Relaxed point defects in HfTiN2 (P4/mmm)

Each is one defect in a periodic cell, named by the atoms that it adds and removes. Nearby atoms may have rearranged, and its site needn't be the most stable one. Unless it was free, the lattice is the bulk crystal's, which may come from another functional.

Be in place of one N atom (BeHf17N33Ti17), relaxed in r2SCAN:
68
Lattice="3.1161 0 8.7898 6.2323 -6.2323 -4.3949 9.3484 3.1161 0" pbc="T T T"
Ti 10.906 -4.674 -2.197
Ti 7.797 -4.648 -2.198
N 6.232 -3.078 -2.199
N 9.369 -3.105 -2.197
N 12.431 -3.116 -2.19
Be 15.581 -3.116 -2.197
Ti 14.002 -1.55 -2.2
Ti 10.906 -1.525 -2.197
N 7.805 -4.659 0.019
N 10.904 -4.671 -0.003
Hf 6.234 -3.124 -0.012
Hf 9.352 -3.109 0.001
Hf 12.476 -3.118 -0.003
N 4.671 -1.56 0
N 7.79 -1.558 0
N 10.909 -1.556 0
N 14.01 -1.545 0.025
Hf 3.105 0.002 0.003
Hf 6.229 -0.008 -0.001
Hf 9.347 0.008 0.012
Hf 12.465 0 0
N 7.776 1.543 -0.019
N 10.919 1.545 -0.025
N 4.677 1.555 0.003
Hf 15.579 -3.117 0.083
Ti 10.927 -4.679 2.189
Ti 7.788 -4.643 2.198
N 6.23 -3.12 2.193
N 9.356 -3.117 2.199
N 12.471 -3.11 2.197
N 15.591 -3.126 2.234
Ti 4.674 -1.591 2.197
Ti 7.77 -1.569 2.201
Ti 10.913 -1.565 2.203
Ti 14.047 -1.555 2.206
N 3.15 0 2.19
N 6.211 -0.011 2.197
N 9.349 -0.038 2.199
N 12.471 -0.022 2.198
Ti 7.783 1.532 2.198
Ti 10.927 1.55 2.2
N 7.778 -4.658 4.375
N 10.919 -4.658 4.37
Hf 6.23 -3.113 4.395
Hf 9.35 -3.122 4.4
Hf 12.469 -3.115 4.395
Hf 15.591 -3.116 4.416
N 4.671 -1.557 4.39
N 7.792 -1.559 4.391
N 10.905 -1.558 4.398
N 14.026 -1.559 4.399
Hf 3.106 0 4.374
Hf 6.228 -0.001 4.395
Hf 9.346 0.006 4.39
Hf 12.467 -0.004 4.395
N 7.778 1.542 4.42
N 10.919 1.542 4.415
N 6.225 -3.094 6.592
Ti 4.65 -1.561 6.584
Ti 7.784 -1.551 6.587
Ti 10.927 -1.547 6.589
N 3.106 0.01 6.555
N 6.226 -0.006 6.593
N 9.341 0.001 6.59
N 12.467 0.003 6.596
Ti 10.909 1.527 6.592
Ti 7.77 1.563 6.6
Hf 3.117 0.001 8.707
